Relaxed crystal structures

Pt (P63/mmc), relaxed in r2SCAN:
{"group": "P6_3/mmc", "cell": {"a": 2.759, "c": 9.31}, "sites": [["Pt", "2a", 0, 0, 0], ["Pt", "2c", "1/3", "2/3", 0.25]]}

Pt (Fm-3m), relaxed in LDA:
{"group": "Fm-3m", "cell": {"a": 3.894}, "sites": [["Pt", "4a", 0, 0, 0]]}

Pt (P63/mmc), relaxed in LDA:
{"group": "P6_3/mmc", "cell": {"a": 2.733, "c": 9.149}, "sites": [["Pt", "2a", 0, 0, 0], ["Pt", "2c", "1/3", "2/3", 0.25]]}

Pt (Pm-3n), relaxed in r2SCAN:
{"group": "Pm-3n", "cell": {"a": 5.024}, "sites": [["Pt", "2a", 0, 0, 0], ["Pt", "6c", 0.25, 0, 0.5]]}

Pt (Im-3m), relaxed in r2SCAN:
{"group": "Im-3m", "cell": {"a": 3.14}, "sites": [["Pt", "2a", 0, 0, 0]]}

Pt (P63/mmc), relaxed in r2SCAN:
{"group": "P6_3/mmc", "cell": {"a": 2.765, "c": 13.889}, "sites": [["Pt", "2b", 0, 0, 0.25], ["Pt", "4f", "1/3", "2/3", 0.0826]]}
